Relaxed structures from a DFT study of F on O's site in amorphous InGaZnO4

They can include metastable forms and reference structures, such as a clean host or a free molecule. Learned potentials proposed many of the starting structures, and made any amorphous part.

A periodic cell (FGa24In24O95Zn24, charge +1), relaxed in r2SCAN:
168
Lattice="12.8387 0 0 0 12.8387 0 0 0 12.8387" pbc="T T T"
O 2.434 6.089 0.147
O 12.626 9.384 0.167
In 12.68 12.59 0.165
In 6.589 12.225 0.341
O 6.691 3.773 0.432
O 9.817 6.548 0.454
O 7.114 10.006 0.537
Zn 3.104 10.563 0.484
Zn 11.37 2.768 0.61
O 9.936 9.7 0.559
In 0.807 7.668 0.7
In 8.492 8.199 0.674
In 1.627 2.377 0.832
Ga 5.232 2.769 0.862
Zn 9.413 11.557 0.869
O 2.74 8.567 1
O 5.46 0.991 1.094
O 4.97 6.191 1.095
O 1.54 11.654 1.309
O 4.791 11.19 1.406
Zn 8.398 3.597 1.495
O 12.625 1.523 1.595
Ga 3.421 5.224 1.595
O 11.227 11.92 1.566
Zn 11.592 9.981 1.755
Zn 10.872 5.973 1.984
O 7.987 12.305 1.951
O 1.919 4.038 2.097
O 10.493 4.005 2.076
Zn 4.248 12.824 2.233
O 12.724 6.696 2.315
O 2.651 1.218 2.388
O 4.583 3.662 2.437
In 6.207 9.924 2.467
O 7.594 8.195 2.584
Zn 6.075 6.728 2.698
O 7.591 5.217 2.824
Ga 3.08 8.134 2.831
O 7.558 2.355 2.89
Ga 1.711 12.469 2.934
Zn 11.702 0.391 2.982
O 2.822 6.309 3.057
Ga 8.296 0.725 3.248
O 4.854 8.441 3.171
O 1.682 9.084 3.542
O 10.138 1.369 3.634
In 2.996 2.837 3.648
In 0.788 5.226 3.587
O 10.081 6.695 3.592
O 11.293 9.366 3.581
Ga 10.643 3.181 3.71
In 6.278 3.804 3.704
Zn 9.259 8.407 3.693
Zn 12.779 8.147 3.836
O 3.241 11.961 3.946
O 0.356 12.691 4.1
Ga 8.757 5.643 4.201
O 12.342 3.629 4.283
O 5.356 5.715 4.353
O 6.078 10.569 4.423
Zn 2.512 10.28 4.745
O 9.354 3.966 4.811
O 2.325 4.368 4.845
O 8.244 12.621 4.824
O 4.389 1.986 4.918
Ga 3.564 5.776 4.964
O 0.111 6.661 5.025
Zn 5.112 8.945 5.141
O 8.877 9.464 5.209
Zn 4.196 0.071 5.402
O 3.391 7.515 5.466
In 10.781 10.094 5.543
Zn 9.783 0.685 5.714
Ga 7.086 11.441 5.674
O 6.672 3.786 5.778
O 8.183 6.339 5.812
O 11.003 12.082 5.791
F 0.8 10.43 5.965
O 3.726 10.042 6.235
In 0.116 12.48 6.217
In 12.551 3.246 6.323
Ga 8.404 3.329 6.272
In 6.157 6.053 6.423
O 5.862 12.756 6.413
O 10.75 2.312 6.513
O 6.095 8.135 6.571
O 0.734 1.53 6.708
In 4.796 3.048 6.658
O 4.192 5.061 6.735
Zn 7.984 8.673 6.721
Ga 12.793 6.492 6.793
O 2.749 12.677 6.899
O 8.419 1.574 6.97
O 0.735 4.8 7.161
O 11.49 9.07 7.196
In 3.082 8.191 7.347
O 7.411 10.571 7.299
Zn 9.345 6.05 7.374
Ga 6.848 0.857 7.663
O 11.256 5.956 7.715
O 0.97 7.762 7.691
Ga 3.309 11.137 7.672
Ga 2.086 1.252 7.906
O 3.138 2.707 7.892
O 8.736 4.221 7.865
Ga 0.244 9.706 8.024
O 6.029 2.431 8.188
O 12.59 11.535 8.183
In 2.426 4.602 8.336
O 8.881 7.733 8.271
Zn 5.985 9.748 8.315
In 10.006 2.294 8.471
O 2.123 9.925 8.454
O 6.232 5.935 8.615
O 2.977 6.511 8.835
O 4.567 8.53 8.908
Zn 10.499 8.75 8.894
O 4.546 11.196 8.997
O 11.94 3.159 9.106
Ga 11.773 5.002 9.218
O 7.141 0.074 9.274
In 6.999 3.938 9.339
Ga 4.753 6.735 9.389
O 10.328 0.472 9.469
O 1.367 0.748 9.513
Ga 1.119 7.513 9.632
Ga 11.418 11.847 9.569
O 0.566 5.742 9.731
O 12.652 8.919 9.755
O 10.062 10.53 9.777
Zn 5.364 12.657 10.03
O 8.696 2.69 10.093
O 7.148 9.375 10.065
In 8.128 11.3 10.077
In 8.051 7.381 10.169
Zn 3.559 9.805 10.219
O 2.236 3.651 10.338
O 3.996 1.026 10.64
O 10.621 5.221 10.622
In 0.18 2.147 10.663
O 5.36 3.875 10.675
O 7.772 5.357 10.826
Ga 2.447 0.045 10.899
Ga 3.867 2.889 10.932
O 10.056 8.045 10.858
O 2.073 8.203 11.079
O 4.589 6.522 11.18
O 12.178 11.387 11.248
Zn 0.783 9.941 11.292
O 6.122 11.424 11.345
In 9.508 1.221 11.386
Zn 9.194 4.161 11.402
O 2.458 11.11 11.367
In 1.225 5.078 11.643
Zn 10.9 9.748 11.657
Ga 10.852 6.647 11.769
Ga 6.238 9.473 11.776
O 11.531 1.259 11.878
O 4.437 9.229 11.94
O 8.621 12.313 12.005
O 1.434 0.95 12.128
O 7.055 7.632 12.086
In 6.086 5.469 12.194
O 12.601 6.518 12.199
Ga 3.536 7.597 12.282
O 0.206 3.464 12.388
O 9.462 2.857 12.798
O 3.604 3.092 12.799

A periodic cell (FGa24In24O95Zn24, charge +1), relaxed in HSE06:
168
Lattice="12.8387 0 0 0 12.8387 0 0 0 12.8387" pbc="T T T"
O 2.445 6.088 0.121
O 12.633 9.364 0.174
In 12.681 12.602 0.172
O 6.684 3.772 0.428
In 6.581 12.226 0.367
O 9.844 6.593 0.46
Zn 3.087 10.566 0.493
Zn 11.376 2.781 0.608
O 9.928 9.72 0.559
O 7.103 10.02 0.556
In 0.81 7.653 0.705
In 8.5 8.219 0.68
In 1.629 2.381 0.829
Ga 5.233 2.763 0.862
Zn 9.418 11.583 0.863
O 2.733 8.554 0.987
O 5.456 0.987 1.103
O 4.981 6.162 1.081
O 1.529 11.675 1.326
O 4.78 11.187 1.416
Zn 8.393 3.582 1.485
O 12.631 1.532 1.59
Ga 3.42 5.228 1.581
O 11.237 11.925 1.56
Zn 11.59 9.987 1.756
O 7.997 12.338 1.937
Zn 10.865 5.971 1.995
O 1.93 4.04 2.083
O 10.496 3.998 2.085
Zn 4.234 12.824 2.239
O 12.736 6.681 2.314
O 2.641 1.234 2.392
O 4.593 3.651 2.437
In 6.186 9.905 2.462
O 7.595 8.193 2.569
Zn 6.078 6.712 2.688
O 7.599 5.207 2.841
Ga 3.082 8.126 2.818
O 7.557 2.357 2.891
Ga 1.696 12.499 2.947
Zn 11.7 0.399 2.973
O 2.825 6.307 3.04
O 4.851 8.429 3.161
Ga 8.295 0.733 3.252
O 1.701 9.077 3.544
O 10.137 1.369 3.64
In 3.01 2.85 3.635
In 0.791 5.217 3.581
O 10.073 6.672 3.606
O 11.316 9.353 3.586
Ga 10.642 3.176 3.716
In 6.281 3.805 3.694
Zn 9.243 8.377 3.702
Zn 12.803 8.133 3.844
O 3.224 11.984 3.952
O 0.343 12.713 4.111
Ga 8.764 5.613 4.219
O 12.34 3.629 4.285
O 5.351 5.702 4.341
O 6.085 10.55 4.406
Zn 2.509 10.296 4.743
O 9.361 3.94 4.832
O 2.32 4.371 4.816
O 8.228 12.622 4.817
O 4.36 1.998 4.932
Ga 3.563 5.772 4.954
O 0.118 6.636 5.028
Zn 5.111 8.933 5.142
O 8.905 9.42 5.224
Zn 4.173 0.096 5.426
O 3.386 7.502 5.468
In 10.786 10.075 5.529
Zn 9.776 0.675 5.713
Ga 7.059 11.448 5.66
O 6.658 3.768 5.758
O 8.178 6.29 5.825
O 10.983 12.055 5.791
F 0.808 10.477 5.966
O 3.722 10.031 6.235
In 0.067 12.494 6.224
In 12.574 3.216 6.303
Ga 8.376 3.332 6.281
In 6.147 6.031 6.406
O 5.869 12.772 6.401
O 10.799 2.266 6.541
O 6.097 8.093 6.544
O 0.759 1.509 6.702
In 4.79 3.047 6.659
O 4.182 5.043 6.705
Zn 7.962 8.669 6.724
Ga 12.804 6.463 6.795
O 2.801 12.685 6.948
O 8.429 1.58 6.968
O 0.725 4.765 7.174
O 11.496 9.103 7.202
In 3.076 8.178 7.339
O 7.374 10.553 7.262
Zn 9.342 6.048 7.393
Ga 6.857 0.859 7.657
O 11.263 5.953 7.717
O 0.968 7.748 7.686
Ga 3.315 11.116 7.676
Ga 2.095 1.248 7.92
O 3.137 2.71 7.893
O 8.738 4.208 7.867
Ga 0.241 9.724 8.033
O 6.044 2.438 8.166
O 12.584 11.553 8.197
In 2.427 4.595 8.329
O 8.87 7.731 8.295
Zn 5.981 9.768 8.343
O 2.117 9.912 8.438
In 10.011 2.3 8.467
O 6.189 5.873 8.575
O 2.983 6.494 8.814
O 4.569 8.512 8.882
Zn 10.483 8.781 8.884
O 4.535 11.173 9.015
O 11.919 3.168 9.153
Ga 11.774 5.009 9.224
O 7.126 0.045 9.252
In 6.991 3.941 9.332
Ga 4.755 6.721 9.366
O 10.345 0.499 9.487
O 1.363 0.774 9.528
Ga 1.113 7.52 9.617
Ga 11.409 11.858 9.582
O 0.563 5.754 9.735
O 12.663 8.932 9.754
O 10.045 10.556 9.782
Zn 5.356 12.642 10.038
O 8.694 2.696 10.083
O 7.157 9.401 10.083
In 8.124 11.325 10.124
In 8.084 7.417 10.207
Zn 3.545 9.782 10.22
O 2.265 3.68 10.334
O 3.985 1.023 10.636
O 10.618 5.258 10.62
In 0.16 2.141 10.675
O 5.377 3.853 10.686
O 7.755 5.386 10.808
Ga 2.436 0.052 10.906
Ga 3.87 2.887 10.933
O 10.078 8.063 10.864
O 2.094 8.207 11.044
O 4.617 6.535 11.163
Zn 0.777 9.943 11.296
O 12.169 11.395 11.261
In 9.515 1.25 11.386
Zn 9.191 4.183 11.366
O 2.448 11.117 11.37
O 6.138 11.442 11.372
In 1.233 5.077 11.629
Zn 10.902 9.762 11.665
Ga 10.873 6.667 11.776
Ga 6.241 9.484 11.789
O 11.528 1.262 11.893
O 4.445 9.223 11.934
O 8.626 12.353 12.004
O 1.426 0.953 12.135
O 7.081 7.66 12.094
In 6.079 5.45 12.176
O 12.62 6.515 12.198
Ga 3.535 7.595 12.253
O 0.226 3.466 12.374
O 9.472 2.889 12.776
O 3.609 3.074 12.797

A periodic cell (FGa24In24O95Zn24, charge -1), relaxed in r2SCAN:
168
Lattice="12.8387 0 0 0 12.8387 0 0 0 12.8387" pbc="T T T"
In 6.624 12.121 0.12
O 2.432 6.088 0.178
O 12.579 9.36 0.213
In 12.672 12.589 0.212
O 7.017 9.91 0.43
O 5.525 1.004 0.546
O 6.782 3.829 0.474
O 9.815 6.625 0.509
Zn 3.031 10.6 0.504
Zn 11.402 2.77 0.606
In 0.801 7.671 0.731
In 8.449 8.247 0.692
O 9.885 9.776 0.664
Ga 5.336 2.773 0.812
In 1.682 2.318 0.878
O 2.747 8.574 0.982
O 5 6.127 1.13
Zn 9.377 11.664 1.057
O 4.744 11.217 1.309
O 1.463 11.624 1.31
Zn 8.507 3.479 1.445
O 12.649 1.566 1.573
Ga 3.453 5.171 1.579
O 11.213 11.979 1.657
Zn 11.587 10.039 1.789
Zn 4.439 0.163 1.982
O 10.478 4.066 2.04
Zn 10.855 6.032 2.039
O 7.686 11.997 2.014
O 2.008 3.982 2.123
O 12.731 6.693 2.342
O 2.726 1.087 2.404
O 4.692 3.525 2.482
In 6.243 10.106 2.472
O 7.629 8.361 2.634
Zn 6.078 6.806 2.72
O 7.673 2.318 2.836
O 7.598 5.389 2.828
Ga 3.115 8.127 2.813
Zn 11.823 0.496 3.038
O 2.889 6.289 3.048
Ga 1.89 12.23 3.038
O 4.889 8.492 3.126
Ga 7.431 0.522 3.276
O 5.602 0.507 3.46
In 6.435 3.841 3.642
In 0.892 5.255 3.582
O 10.085 6.858 3.632
O 1.697 8.967 3.587
O 11.286 9.432 3.643
In 3.084 2.716 3.68
Ga 10.659 3.284 3.7
Zn 9.279 8.61 3.698
O 10.393 1.503 3.788
Zn 12.756 8.157 3.863
O 0.487 12.822 4.118
Ga 8.751 5.801 4.204
O 12.366 3.774 4.251
O 5.426 5.714 4.389
O 6.124 10.519 4.533
Zn 2.47 10.469 4.565
O 9.315 4.103 4.731
O 2.408 4.335 4.819
O 8.236 12.563 4.753
Ga 3.632 5.723 4.964
O 0.149 6.662 5.034
Zn 4.866 0.15 5.138
Zn 5.071 8.943 5.132
O 3.931 1.825 5.312
O 8.856 9.657 5.295
Zn 9.778 0.721 5.468
O 3.521 7.459 5.491
In 10.847 10.196 5.61
O 6.708 3.628 5.716
Ga 7.331 11.25 5.725
O 8.179 6.449 5.852
F 0.641 10.331 5.931
O 11.048 12.184 5.881
O 3.6 10.036 6.121
Ga 8.525 3.314 6.232
In 0.233 12.493 6.202
In 12.536 3.314 6.255
O 10.619 2.685 6.525
In 6.155 6.087 6.461
O 6.048 12.565 6.543
O 6.145 8.208 6.601
In 4.794 3.037 6.705
Zn 8.099 8.569 6.743
O 4.246 5.047 6.77
Ga 12.792 6.456 6.788
O 8.507 1.529 6.923
O 0.528 1.597 6.894
O 2.392 12.598 6.931
O 0.781 4.798 7.153
O 11.438 9.039 7.211
In 3.001 8.194 7.294
Zn 9.362 5.992 7.393
O 7.558 10.505 7.501
Ga 3.24 11.146 7.564
Ga 6.954 0.859 7.661
O 11.269 5.888 7.704
O 0.935 7.738 7.687
O 8.612 4.25 7.844
Ga 2.02 1.28 7.91
O 3.143 2.685 8.007
Ga 0.216 9.688 8.003
O 6.054 2.385 8.19
Zn 5.937 9.582 8.198
O 12.567 11.492 8.203
O 8.966 7.672 8.306
In 2.396 4.563 8.407
O 2.101 9.895 8.417
In 10.05 2.248 8.457
O 6.214 5.968 8.647
O 2.927 6.49 8.84
O 4.471 8.503 8.863
O 4.512 11.201 8.868
Zn 10.55 8.716 8.974
O 11.9 3.166 9.225
O 7.208 0.121 9.305
In 6.998 3.905 9.333
Ga 11.751 4.997 9.258
Ga 4.703 6.732 9.396
O 10.35 0.45 9.454
O 1.336 0.755 9.546
Ga 1.108 7.484 9.622
Ga 11.408 11.812 9.576
O 12.62 8.874 9.739
In 8.019 11.106 9.668
O 0.551 5.714 9.76
O 10.015 10.519 9.769
Zn 5.37 12.636 9.939
O 7.084 9.166 9.964
O 8.734 2.665 10.059
Zn 3.536 9.861 10.144
In 8.076 7.281 10.168
O 2.253 3.65 10.404
O 3.993 0.99 10.598
O 10.562 5.332 10.607
In 0.185 2.125 10.708
O 5.387 3.828 10.701
O 7.775 5.289 10.814
Ga 2.436 0.028 10.885
O 10.021 8.098 10.938
Ga 3.884 2.849 10.962
O 1.988 8.163 11.11
O 6.191 11.287 11.118
O 4.55 6.48 11.187
Zn 0.711 9.902 11.313
O 2.413 11.085 11.333
O 12.113 11.342 11.28
In 9.503 1.152 11.357
Zn 9.237 4.13 11.355
In 1.223 5.069 11.685
Ga 6.212 9.364 11.673
Zn 10.757 9.846 11.737
Ga 10.844 6.701 11.827
O 4.406 9.189 11.815
O 11.54 1.198 11.876
O 7.061 7.538 12.088
O 1.471 0.928 12.157
In 6.107 5.479 12.207
Ga 3.485 7.606 12.241
O 8.636 12.349 12.172
O 12.583 6.487 12.252
O 0.233 3.443 12.42
O 9.54 2.838 12.733
O 3.649 3.134 12.833

A periodic cell (FGa24In24O95Zn24, charge -1), relaxed in HSE06:
168
Lattice="12.8387 0 0 0 12.8387 0 0 0 12.8387" pbc="T T T"
O 2.437 6.092 0.149
In 6.642 12.124 0.127
O 12.596 9.346 0.229
In 12.669 12.602 0.225
O 7.01 9.915 0.429
O 6.785 3.83 0.459
O 9.841 6.671 0.514
Zn 3.013 10.611 0.52
O 5.545 1 0.555
Zn 11.415 2.791 0.612
In 0.805 7.66 0.739
In 8.454 8.269 0.692
O 9.879 9.798 0.667
Ga 5.348 2.769 0.812
In 1.691 2.318 0.879
O 2.744 8.564 0.961
O 5.011 6.095 1.121
Zn 9.38 11.688 1.09
O 4.739 11.21 1.312
O 1.453 11.647 1.321
Zn 8.505 3.45 1.433
O 12.661 1.578 1.573
Ga 3.445 5.185 1.559
O 11.226 11.986 1.67
Zn 11.589 10.046 1.789
Zn 4.451 0.161 1.983
Zn 10.849 6.033 2.049
O 7.666 11.975 2.035
O 2.028 3.986 2.108
O 10.485 4.059 2.054
O 12.747 6.677 2.341
O 2.732 1.104 2.405
O 4.723 3.501 2.489
In 6.238 10.099 2.464
O 7.635 8.362 2.618
Zn 6.08 6.789 2.714
O 7.674 2.298 2.833
O 7.599 5.375 2.846
Ga 3.124 8.123 2.792
Zn 11.838 0.511 3.043
O 2.892 6.292 3.028
Ga 1.891 12.256 3.048
O 4.892 8.484 3.11
Ga 7.411 0.508 3.282
O 5.592 0.494 3.475
In 6.449 3.827 3.644
In 0.901 5.25 3.582
O 10.075 6.842 3.642
O 1.717 8.965 3.572
O 11.304 9.417 3.647
In 3.111 2.73 3.664
Ga 10.664 3.289 3.714
Zn 9.276 8.594 3.701
O 10.422 1.512 3.826
Zn 12.784 8.148 3.871
O 0.496 0 4.134
Ga 8.75 5.785 4.218
O 12.37 3.783 4.261
O 5.432 5.71 4.386
O 6.133 10.486 4.523
Zn 2.489 10.468 4.562
O 9.316 4.091 4.742
O 2.418 4.341 4.787
O 8.223 12.552 4.755
Ga 3.642 5.722 4.957
O 0.16 6.646 5.04
Zn 4.827 0.165 5.144
Zn 5.067 8.922 5.126
O 3.928 1.854 5.309
O 8.879 9.633 5.3
Zn 9.77 0.69 5.468
O 3.513 7.452 5.493
In 10.852 10.186 5.596
O 6.709 3.606 5.703
Ga 7.296 11.256 5.718
O 8.175 6.428 5.861
F 0.642 10.347 5.935
O 11.056 12.164 5.881
O 3.605 10.026 6.133
Ga 8.522 3.315 6.243
In 12.539 3.295 6.247
In 0.229 12.494 6.205
In 6.152 6.072 6.452
O 6.043 12.581 6.528
O 10.625 2.726 6.571
O 6.145 8.181 6.591
In 4.788 3.045 6.707
O 4.251 5.038 6.739
Zn 8.095 8.551 6.728
Ga 12.798 6.432 6.791
O 8.521 1.529 6.919
O 0.524 1.588 6.899
O 2.387 12.593 6.957
O 0.768 4.77 7.163
O 11.441 9.066 7.213
In 2.983 8.18 7.286
Zn 9.359 5.988 7.411
O 7.525 10.489 7.477
Ga 6.955 0.871 7.643
Ga 3.228 11.131 7.569
O 11.274 5.895 7.716
O 0.929 7.723 7.688
O 8.592 4.251 7.848
Ga 2.011 1.279 7.919
O 3.131 2.688 7.996
Ga 0.205 9.704 8.013
O 6.06 2.396 8.171
Zn 5.913 9.536 8.179
O 12.56 11.504 8.222
O 8.958 7.672 8.32
In 2.377 4.547 8.416
O 2.085 9.881 8.404
In 10.05 2.254 8.472
O 6.178 5.926 8.618
O 2.925 6.458 8.823
O 4.444 8.475 8.841
O 4.492 11.185 8.878
Zn 10.541 8.735 8.965
O 7.197 0.1 9.268
O 11.883 3.175 9.275
In 6.986 3.913 9.326
Ga 11.749 5.003 9.268
Ga 4.691 6.709 9.378
O 10.366 0.478 9.481
O 1.337 0.783 9.563
Ga 1.094 7.487 9.612
In 7.984 11.082 9.592
Ga 11.389 11.819 9.583
O 12.617 8.879 9.737
O 0.548 5.718 9.767
O 9.979 10.544 9.754
Zn 5.368 12.616 9.94
O 7.068 9.155 9.951
O 8.728 2.67 10.057
Zn 3.511 9.845 10.141
In 8.099 7.303 10.192
O 2.274 3.665 10.409
O 3.992 0.985 10.604
O 10.562 5.368 10.61
In 0.17 2.119 10.726
O 5.394 3.818 10.703
O 7.762 5.312 10.793
Ga 2.43 0.036 10.895
O 10.029 8.119 10.942
Ga 3.891 2.845 10.969
O 2.006 8.175 11.069
O 6.242 11.294 11.118
O 4.571 6.492 11.176
Zn 9.232 4.152 11.327
Zn 0.695 9.905 11.32
O 2.397 11.094 11.336
O 12.086 11.343 11.29
In 9.512 1.179 11.37
In 1.225 5.069 11.676
Ga 6.218 9.374 11.668
Zn 10.731 9.873 11.737
Ga 10.86 6.727 11.832
O 4.417 9.188 11.795
O 11.543 1.199 11.895
O 7.084 7.549 12.092
O 1.466 0.931 12.166
In 6.109 5.477 12.194
O 12.6 6.496 12.245
Ga 3.481 7.615 12.207
O 8.639 12.442 12.257
O 0.253 3.446 12.415
O 9.562 2.876 12.716
O 3.661 3.116 12.835
